Relaxed surfaces of Sc10Se9O6 (C2/m)

Miller indices refer to the conventional cell with roughly a = 6.4 Å, b = 11.0 Å, c = 13.1 Å, beta = 99.4°. A slab's termination, or an adsorbate's site, needn't be the most stable one. Unless it was free, the lattice is the bulk crystal's, which may come from another functional.

A (132) slab (24 O, 40 Sc and 36 Se atoms), relaxed in r2SCAN+rVV10:
100
Lattice="10.992 0 0 -1.8359 14.7169 0 0 0 24.8561" pbc="T T F"
Se 9.303 1.856 7.513
O 1.83 8.701 7.842
Se 5.566 5.631 7.941
Se 9.147 5.554 7.876
Se 1.806 5.664 7.925
O 9.163 8.641 7.878
O 5.476 8.677 7.863
Se -0.039 12.519 7.946
Se 1.811 1.592 8.027
Se 5.548 1.609 8.035
Sc 7.277 3.62 8.08
Sc 0.051 3.749 8.081
Sc 3.654 7.743 8.331
Sc 7.304 7.746 8.34
Sc 0.022 7.762 8.342
Sc 1.878 14.402 8.317
Sc 9.013 14.508 8.346
Se 7.354 12.415 8.444
Se 3.618 12.398 8.467
Sc 5.483 10.341 8.928
Sc 1.806 10.371 8.888
Sc 9.174 10.353 8.896
O 0.006 9.51 9.53
O 3.64 9.454 9.536
O 7.318 9.465 9.529
O -0.035 6.996 10.315
O 3.661 6.958 10.295
O 7.363 6.977 10.317
Sc 5.516 1.894 10.636
Se 3.659 3.832 10.618
Se 7.37 3.806 10.639
Sc 1.828 1.937 10.702
Se -0.021 3.841 10.654
Sc 1.818 6.016 10.803
Sc 5.509 6.004 10.77
Se 0.003 0.003 10.919
Sc 9.158 6.054 10.872
Se 1.8 14.698 10.875
Se 5.48 14.685 11.028
Sc 7.341 12.81 11.148
Sc 3.65 12.806 11.171
Sc 3.643 8.735 11.452
Sc -0.007 8.763 11.494
Sc 7.343 8.763 11.464
Se 1.789 10.988 11.547
Se 9.175 10.956 11.545
Se 5.485 10.966 11.565
O 1.825 7.799 12.008
O 5.497 7.808 12.003
O 9.152 7.808 12.057
O 1.83 5.317 12.848
O 5.495 5.308 12.799
O 9.151 5.309 12.853
Se 1.866 2.129 13.309
Se 5.473 2.16 13.311
Se 9.162 2.15 13.291
Sc 0.013 4.381 13.404
Sc 3.663 4.353 13.362
Sc 7.305 4.353 13.392
Sc 0.005 0.31 13.685
Sc 7.306 0.306 13.708
Se 7.332 13.148 13.828
Se 3.653 13.114 13.937
Sc 5.49 7.062 13.984
Se 0.02 13.135 13.981
Sc 1.837 7.101 14.053
Sc 9.139 7.112 14.086
Se -0.003 9.284 14.238
Se 3.676 9.275 14.202
Se 7.277 9.31 14.217
Sc 1.828 11.179 14.154
Sc 9.132 11.222 14.22
O 3.691 6.12 14.542
O 7.285 6.14 14.539
O -0.006 6.158 14.561
O 3.649 3.606 15.326
O 0.016 3.662 15.32
O 7.329 3.651 15.327
Sc 9.165 2.775 15.928
Sc 1.85 2.745 15.968
Sc 5.474 2.764 15.96
Se 0.037 0.718 16.389
Se 7.293 0.702 16.413
Sc 0.001 5.373 16.525
Sc 3.634 5.355 16.514
Sc 7.343 5.371 16.516
Sc 3.799 13.325 16.51
Sc -0.058 13.431 16.539
Sc 3.605 9.367 16.775
Sc 7.371 9.496 16.776
Se 1.845 11.524 16.83
Se 9.099 11.508 16.821
Se 3.694 0.597 16.911
Se 1.85 7.452 16.931
Se 9.081 7.485 16.915
O 1.826 4.415 17.014
O 9.172 4.439 16.993
O 5.485 4.475 16.978
Se 5.5 7.563 16.98
Se 5.344 11.261 17.343

A (20-3) slab (24 O, 40 Sc and 36 Se atoms), relaxed in r2SCAN+rVV10 with the first 50 atoms held:
100
Lattice="11.0054 0 0 -5.5027 14.6998 0 0 0 24.8554" pbc="T T F"
O 0 9.376 10.193
O 3.67 9.36 10.205
O 7.335 9.36 10.205
Se -3.67 12.473 10.843
Se 0 12.47 10.831
Se 3.67 12.473 10.843
Sc -1.844 10.324 10.872
Sc 1.844 10.324 10.872
Sc 5.503 10.304 10.866
Sc -1.831 14.381 10.956
Sc 1.831 14.381 10.956
Se 1.829 1.593 11.056
Se 5.503 1.593 11.056
Se 9.177 1.593 11.056
Sc 3.672 3.506 11.157
Sc 7.334 3.506 11.157
Sc 0 7.582 11.247
Sc 3.659 7.563 11.24
Sc 7.347 7.563 11.24
Se -1.833 5.414 11.27
Se 1.833 5.414 11.27
Se 5.503 5.417 11.282
O -1.832 8.527 11.908
O 1.832 8.527 11.908
O 5.503 8.511 11.92
O -1.832 10.953 12.948
O 1.832 10.953 12.948
O 5.503 10.969 12.935
Sc -3.659 11.917 13.615
Sc 0 11.898 13.609
Sc 3.659 11.917 13.615
Se -1.833 14.066 13.585
Se 1.833 14.066 13.585
Se 5.503 14.063 13.573
Sc 1.831 1.274 13.698
Sc 9.174 1.274 13.698
Se 0 3.187 13.799
Se 3.674 3.187 13.799
Se 7.331 3.187 13.799
Sc -1.831 5.099 13.9
Sc 1.831 5.099 13.9
Se 0 7.01 14.025
Se 3.67 7.007 14.013
Se 7.336 7.007 14.013
Sc -1.844 9.156 13.983
Sc 1.844 9.156 13.983
Sc 5.503 9.176 13.989
O -3.67 10.12 14.65
O 0 10.104 14.663
O 3.67 10.12 14.65
O -1.818 7.737 7.68
O 1.818 7.737 7.68
O 5.503 7.808 7.7
Se 0 0.005 7.756
Se 0 3.849 7.908
Se -1.865 10.798 7.947
Se 1.865 10.798 7.947
Se 5.503 10.9 7.906
Sc 0 8.673 8.212
Sc 3.63 8.68 8.205
Sc 7.375 8.68 8.205
Sc -3.574 12.691 8.269
Sc 3.574 12.691 8.269
Se -1.903 14.675 8.271
Se 1.903 14.675 8.271
Se 3.607 3.879 8.405
Se 7.399 3.879 8.405
Sc 1.837 1.879 8.451
Sc 9.168 1.879 8.451
Sc -1.817 6.005 8.657
Sc 1.817 6.005 8.657
Sc 5.503 6.062 8.673
O 0 6.871 9.313
O 3.666 6.902 9.295
O 7.339 6.902 9.295
O 0 12.609 15.542
O -3.666 12.578 15.56
O 3.666 12.578 15.56
Sc 5.503 13.417 16.182
Sc -1.817 13.475 16.198
Sc 1.817 13.475 16.198
Sc 3.666 2.901 16.404
Sc 7.34 2.901 16.404
Se 1.896 0.901 16.45
Se 9.109 0.901 16.45
Se 1.903 4.804 16.585
Se 9.102 4.804 16.585
Sc 3.574 6.789 16.587
Sc 7.432 6.789 16.587
Sc 0 10.807 16.643
Sc -3.63 10.8 16.651
Sc 3.63 10.8 16.651
Se 5.503 0.931 16.948
Se 5.503 8.579 16.95
Se -1.865 8.682 16.909
Se 1.865 8.682 16.909
Se 5.503 4.775 17.099
O -1.818 11.743 17.175
O 1.818 11.743 17.175
O 5.503 11.672 17.156

A (11-1) slab (12 O, 20 Sc and 18 Se atoms), relaxed in r2SCAN+rVV10:
50
Lattice="6.3514 0 0 2.1037 13.2241 0 0 0 25.4457" pbc="T T F"
Se 3.966 8.822 7.299
Se 5.231 12.638 8.116
O 6.36 6.896 8.376
Sc 2.015 7.373 8.355
Sc 3.314 10.933 8.646
O 2.02 5.424 8.842
Se 4.289 3.123 9.025
Sc 6.383 5.027 9.021
Se 7.354 9.709 9.135
Sc 2.291 1.373 9.588
Se 0.021 0.049 9.721
Sc 5.214 7.892 9.715
O 3.156 7.404 10.071
Sc 6.392 11.759 10.391
Sc 3.166 5.329 10.514
O 5.249 5.864 10.482
Se 4.222 10.247 10.937
Se 1.141 3.437 10.953
Sc 5.35 2.03 11.262
O 6.362 7.909 11.642
Sc 2.08 8.379 11.555
Se 3.208 0.524 11.819
O 2.058 6.311 12.142
Sc 6.321 5.885 12.297
Se 7.361 10.764 12.687
Se 4.262 3.977 12.759
Sc 5.302 8.856 13.149
O 3.213 8.43 13.304
Se 6.311 0.993 13.627
O 5.261 6.832 13.804
Sc 3.191 6.362 13.891
Sc 6.273 12.711 14.184
Se 1.05 4.494 14.509
Se 4.131 11.304 14.493
Sc 2.105 9.412 14.932
O 6.374 8.877 14.964
Sc 5.231 2.982 15.055
O 2.116 7.337 15.375
Se 3.147 1.468 15.725
Sc 6.409 6.849 15.73
Sc 0.877 0.144 15.858
Se 4.269 5.032 16.31
Sc 5.24 9.714 16.424
Se 7.334 11.618 16.421
O 3.252 9.317 16.603
Sc 1.957 3.808 16.799
Sc 3.257 7.368 17.091
O 5.263 7.845 17.07
Se 6.392 2.103 17.33
Se 1.306 5.919 18.146
